Relaxed structures: amorphous C91H9 at 2.375 g/cm³

A learned potential made each cell by melting and quenching, and DFT then relaxed it at 0 K.

A cell of the glass, at a fixed density (C99H10), relaxed in r2SCAN+rVV10:
109
Lattice="9.4295 0 0 0 9.4295 0 0 0 9.4295" pbc="T T T"
C 7.915 8.666 0.038
H 3.573 8.296 0.182
C 0.672 0.568 0.327
C 2.156 3.194 0.453
C 1.999 0.381 0.604
C 0.076 1.772 0.828
C 0.732 3.054 0.824
C 6.395 3.911 0.869
C 4.965 4.094 0.866
C 5.255 0.593 1.033
C 6.766 6.496 1.207
C 3.074 2.539 1.409
C 9.306 3.958 1.434
C 7.646 8.808 1.416
C 8.334 1.791 1.522
C 2.782 1.193 1.598
C 9.072 5.351 1.677
C 4.316 3.215 1.787
C 7.932 0.53 2.097
C 7.618 5.593 2.072
C 0.654 6.208 2.095
C 6.832 7.711 2.074
C 4.799 9.343 2.093
C 8.264 3.156 2.19
C 7.05 4.12 2.193
H 1.859 4.48 2.155
C 1.871 5.538 2.328
C 5.489 8.2 2.484
C 3.428 0.288 2.677
C 2.667 8.443 2.831
C 5.079 2.868 3.021
C 3.37 7.307 3.04
C 0.379 7.359 2.97
C 2.825 5.982 3.184
C 7.48 6.727 3.183
C 4.763 7.295 3.197
C 6.176 3.712 3.332
C 8.14 0.486 3.481
C 1.398 8.206 3.52
C 8.873 2.875 3.555
C 8.614 7.495 3.607
H 1.731 2.292 3.928
C 3.555 1.05 4.022
C 4.707 1.913 4.011
C 8.763 1.625 4.111
C 0.394 3.828 4.064
C 1.63 3.334 4.178
H 0.15 4.874 4.217
C 5.31 6.435 4.161
C 3.313 5.202 4.272
C 6.637 6.251 4.299
C 8.301 8.79 4.27
C 6.622 3.888 4.686
C 2.774 3.997 4.743
C 1.396 8.302 4.884
C 4.369 5.762 4.979
C 5.593 1.696 5.11
C 2.858 0.94 5.209
C 7.138 5.17 5.177
C 9.116 1.183 5.423
H 0.751 7.62 5.425
C 6.417 2.759 5.477
H 4.257 8.514 5.577
C 8.544 9.359 5.61
C 2.142 9.186 5.685
C 3.29 3.439 5.911
C 5.782 0.553 6.004
C 5.212 8.68 6.049
C 2.857 2.038 6.329
C 7.921 5.409 6.319
C 4.495 5.527 6.339
C 0.146 2.098 6.443
C 7.166 2.473 6.713
C 8.524 2.989 6.701
C 5.782 7.637 6.744
C 7.709 9.176 6.718
C 1.416 2.416 6.847
C 8.778 4.343 6.833
C 3.872 4.361 6.816
C 8.159 6.712 6.935
C 6.878 0.946 7.035
C 2.333 8.951 7.032
C 5.218 6.375 7.21
C 7.186 7.863 7.193
C 0.604 4.61 7.427
C 3.549 1.504 7.563
C 9.341 6.932 7.602
H 5.465 3.312 7.726
C 1.471 3.569 7.658
C 0.966 5.959 7.704
C 3.125 0.283 7.907
C 6.401 2.87 8.014
C 2.121 6.58 8.049
H 4.125 2.121 8.212
C 3.731 4.236 8.217
C 1.888 8.023 8.157
C 0.413 8.12 8.224
C 6.312 1.401 8.315
H 3.08 6.185 8.286
C 5.499 5.893 8.523
C 2.519 3.672 8.67
C 7.084 7.829 8.721
C 9.247 9.038 9.033
C 4.667 4.819 9.063
C 2.777 8.87 9.139
C 7.051 3.529 9.178
H 8.127 3.48 9.185
C 6.392 6.696 9.312
C 5.776 0.863 9.377

A cell of the glass, at a fixed density (C100H10), relaxed in r2SCAN+rVV10:
110
Lattice="9.4609 0 0 0 9.4609 0 0 0 9.4609" pbc="T T T"
C 7.744 8.772 0.03
C 1.401 6.674 0.125
C 1.686 9.374 0.146
C 5.751 0.569 0.236
C 4.886 5.699 0.175
C 0.804 8.139 0.408
C 5.372 2.026 0.542
C 0.607 5.374 0.554
C 7.78 4.885 0.724
C 0.801 2.549 0.829
C 2.627 6.012 0.84
C 6.8 2.679 0.878
C 1.671 1.149 1.1
C 2.872 2.221 1.131
H 9.277 2.487 1.283
C 7.492 8.377 1.335
C 5.352 9.214 1.321
C 6.895 4.074 1.43
C 8.87 5.525 1.382
C 4.834 6.311 1.42
H 0.464 8.148 1.446
C 1.713 4.96 1.536
C 1.802 3.373 1.688
C 6.155 8.1 1.668
C 4.314 1.866 1.771
C 3.535 6.638 1.795
C 4.476 0.448 2.179
C 7.426 1.859 2.238
C 5.939 6.797 2.196
C 1.225 0.839 2.506
H 4.393 3.843 2.639
C 8.117 8.725 2.58
C 9.16 5.842 2.68
C 8.009 0.635 2.778
C 6.733 4.514 2.794
H 1.094 9.272 2.809
C 4.342 2.799 2.921
C 6.777 5.957 2.855
C 1.185 5.609 3.02
C 3.191 7.194 3.006
C 1.383 3.169 3.099
C 0.979 1.838 3.438
C 4.149 0.039 3.462
C 8.032 6.375 3.531
C 7.427 2.421 3.57
C 1.994 6.871 3.644
C 8.103 7.859 3.707
H 4.468 5.145 3.826
C 4.142 8.04 3.771
C 7.094 3.75 3.942
C 1.22 4.32 3.865
C 8.104 1.159 4.202
C 4.104 2.461 4.24
C 3.881 0.989 4.474
C 0.075 1.605 4.565
C 4.307 4.974 4.884
C 7.725 5.861 4.911
C 1.739 7.483 4.942
C 4.615 7.573 4.969
C 7.901 8.206 5.018
C 4.154 3.621 5.243
C 7.291 4.548 5.208
C 7.563 0.184 5.341
C 1.202 4.242 5.278
C 4.368 6.248 5.592
C 3.527 0.212 5.711
H 5.671 1.182 5.823
C 0.391 2.037 5.847
C 7.792 6.951 5.794
C 2.274 8.744 5.764
C 1.081 6.731 5.901
C 1.495 3.007 5.97
C 4.78 8.692 6.022
C 6.04 0.193 6.122
C 1.008 5.325 6.172
H 3.433 0.871 6.568
C 7.117 4.31 6.626
C 8.019 0.679 6.67
C 3.936 3.254 6.666
C 9.012 1.615 6.936
C 4.035 6.615 6.95
C 2.544 3.003 6.981
C 1.76 8.691 7.039
C 7.987 6.634 7.166
C 0.955 7.454 7.196
C 4.342 7.946 7.245
C 6.876 0.354 7.389
C 6.483 3.288 7.523
C 7.705 5.284 7.535
C 5.025 3.051 7.625
C 0.963 5.209 7.604
C 9.004 7.508 7.816
C 3.122 6.052 7.957
C 1.644 6.434 8.108
C 8.947 2.149 8.311
C 2.148 2.75 8.3
C 2.437 9.135 8.325
C 3.696 8.598 8.392
C 7.532 3.046 8.671
C 6.724 0.071 8.793
C 0.718 2.95 8.85
C 0.307 4.473 8.756
C 8.156 4.491 8.784
C 4.553 2.614 8.894
H 8.843 1.294 8.978
H 5.757 5.547 9.023
C 8.964 8.184 8.991
C 3.189 2.571 9.197
C 3.558 5.66 9.175
H 4.103 8.419 9.374

A cell of the glass, at a fixed density (C100H10), relaxed in r2SCAN+rVV10:
110
Lattice="9.4609 0 0 0 9.4609 0 0 0 9.4609" pbc="T T T"
C 7.892 5.283 0.018
C 5.213 1.367 0.156
C 0.124 2.244 0.186
C 1.557 1.944 0.274
C 8.349 9.433 0.424
C 7.065 2.979 0.464
C 2.459 4.517 0.5
C 4.991 7.812 0.62
C 7.497 8.083 0.558
C 5.998 4.119 0.672
C 2.775 7.007 0.678
C 6.757 5.342 0.8
C 2.096 3.265 1.035
C 2.923 0.061 1.067
C 8.721 1.286 1.149
C 2.358 8.16 1.231
C 2.569 5.696 1.268
C 1.734 0.948 1.353
H 0.441 6.084 1.505
C 5.065 1.377 1.574
C 7.554 2.224 1.723
C 6.434 6.039 1.904
C 5.036 8.471 1.939
C 5.291 4.022 1.953
C 4.158 0.251 2.098
C 0.416 0.675 2.07
C 7.212 7.3 2.058
C 1.702 3.054 2.336
C 5.089 2.742 2.425
H 8.061 2.958 2.364
C 9.416 5.873 2.436
C 1.52 8.046 2.364
C 6.195 1.782 2.538
C 1.612 1.633 2.61
C 6.232 8.312 2.613
C 5.545 5.231 2.741
C 2.647 5.878 2.667
C 0.447 8.805 2.706
C 8.36 6.798 2.997
C 2.026 7.022 3.192
C 0.228 4.824 3.28
C 3.775 0.699 3.508
C 1.477 3.979 3.517
C 2.77 4.804 3.617
C 6.734 9.135 3.62
C 2.556 1.326 3.676
C 9.023 8.11 3.72
C 6.133 0.98 3.984
C 5.094 5.401 4.08
C 7.872 5.894 4.114
C 8.582 4.717 4.223
C 7.967 9.028 4.193
H 3.871 7.997 4.313
C 3.853 4.671 4.414
C 4.724 0.917 4.543
C 1.656 7.198 4.545
C 1.284 3.038 4.688
C 2.301 2.034 4.824
C 0.378 7.546 4.831
H 0.73 0.74 4.918
C 7.123 1.557 4.918
C 8.397 3.572 5.017
C 8.169 0.704 5.057
C 5.755 6.259 5.062
C 0.06 2.712 5.151
C 7.108 6.421 5.2
H 3.833 4.052 5.31
C 3.787 7.504 5.27
C 9.446 1.232 5.582
C 7.211 2.873 5.556
C 2.597 6.988 5.582
H 5.652 8.183 5.771
C 4.255 1.167 5.906
C 5.047 7.274 5.914
C 2.908 1.627 6.019
C 9.318 7.048 6.051
C 7.863 7.068 6.273
C 2.117 6.258 6.705
C 6.749 2.947 6.811
C 0.673 1.037 6.887
C 0.694 6.285 6.869
C 1.961 1.482 7.101
C 4.971 1.14 7.232
H 6.912 5.028 7.36
C 5.042 7.052 7.368
C 6.085 1.888 7.505
C 7.453 7.527 7.515
H 1.283 8.635 7.649
C 2.873 5.723 7.713
C 6.852 4.042 7.81
H 2.803 3.64 8.046
C 0.184 5.584 7.98
C 6.154 7.573 8.045
C 0.751 0.048 8.053
C 4.048 6.493 8.143
H 4.628 3.932 8.281
C 0.768 4.353 8.339
C 2.007 0.996 8.496
C 2.303 4.532 8.46
C 4.429 0.766 8.583
C 5.605 3.754 8.714
C 8.71 6.174 8.843
C 8.374 7.625 8.758
C 9.317 3.39 8.924
C 9.117 8.948 8.884
C 6.085 2.268 8.961
C 7.924 3.859 8.984
C 3.202 0.404 9.077
C 3.994 7.082 9.428
C 6.161 7.932 9.382

A cell of the glass, at a fixed density (C100H10), relaxed in r2SCAN+rVV10:
110
Lattice="9.4609 0 0 0 9.4609 0 0 0 9.4609" pbc="T T T"
C 5.621 8.962 0.04
C 6.971 0.188 0.352
H 8.545 3.09 0.512
C 5.162 3.803 0.549
C 4.208 4.799 0.574
C 3.323 8.101 0.552
C 6.749 1.618 0.842
C 4.601 8.606 0.903
H 5.891 6.698 0.985
C 2.755 1.807 1.089
C 0.579 1.01 1.152
C 1.528 5.191 1.181
C 6.858 6.356 1.319
C 7.89 8.826 1.336
H 3.691 2.276 1.361
C 7.945 7.298 1.38
C 9.393 9.284 1.541
C 6.07 3.801 1.745
C 7.028 5.015 1.678
C 3.759 5.37 1.823
C 2.477 7.786 1.789
C 6.782 2.445 1.903
C 2.52 6.214 1.931
C 9.189 6.946 1.901
C 1.728 1.527 1.95
C 8.302 4.66 2.093
C 9.307 5.598 2.229
C 0.721 8.091 2.237
C 4.655 8.883 2.246
C 1.066 4.824 2.541
C 8.698 3.425 2.682
C 7.174 9.032 2.703
C 3.384 8.587 2.761
C 5.811 9.317 2.911
C 7.771 2.465 3.008
C 4.053 4.766 2.992
C 1.571 2.375 3.123
C 0.589 3.555 3.22
C 5.266 3.976 3.164
C 1.991 5.773 3.312
H 5.977 4.559 3.772
C 5.007 2.699 3.883
C 0.782 7.972 3.891
C 3.821 2.014 4.045
C 2.553 2.63 4.001
H 4.95 7.083 4.023
C 7.757 8.84 4.016
C 3.084 9.104 3.977
C 3.093 5.062 4.095
C 1.011 6.462 4.199
C 5.628 0.462 4.28
C 6.036 1.896 4.315
C 7.414 2.363 4.389
C 8.986 8.501 4.52
C 4.062 0.631 4.596
C 1.953 8.667 4.623
C 0.749 4.043 4.75
C 2.312 3.892 4.794
C 0.354 5.523 4.936
C 4.835 6.634 5.002
C 6.691 9.185 4.988
C 3.93 5.669 5.211
H 1.524 1.339 5.482
C 7.999 2.869 5.518
H 8.958 5.744 5.565
C 0.028 3.036 5.699
H 5.514 6.955 5.769
C 0.633 1.641 5.996
C 2.07 8.559 6.007
C 9.096 8.666 6.031
C 3.998 0.578 6.079
C 2.782 3.911 6.186
C 6.767 8.991 6.299
H 7.35 2.942 6.383
C 3.751 4.861 6.39
C 9.152 0.634 6.521
C 3.353 8.96 6.591
C 0.892 8.211 6.677
C 7.894 8.185 6.703
C 4.93 1.311 6.983
C 0.717 2.727 7.048
C 2.185 3.063 7.166
C 6.086 0.348 7.343
H 5.798 6.747 7.512
C 7.922 7.074 7.503
C 8.534 1.053 7.654
C 4.404 4.96 7.692
C 6.775 6.341 7.715
C 0.825 7.371 7.783
C 3.94 8.524 7.803
C 4.463 2.221 7.912
C 5.701 4.288 7.964
C 6.896 4.998 8.007
C 9.172 6.572 7.998
C 2.963 2.431 8.1
C 9.33 2.183 8.242
C 5.206 8.972 8.203
C 7.198 0.876 8.289
C 2.078 6.973 8.287
C 8.153 4.47 8.504
C 9.266 5.294 8.646
C 5.527 3.029 8.704
C 2.285 5.702 8.657
C 3.113 7.879 8.69
C 3.635 5.191 8.794
C 8.205 3.069 8.941
C 6.839 2.261 8.95
C 2.228 1.86 9.209
C 0.833 1.656 9.273
C 1.134 5.076 9.319
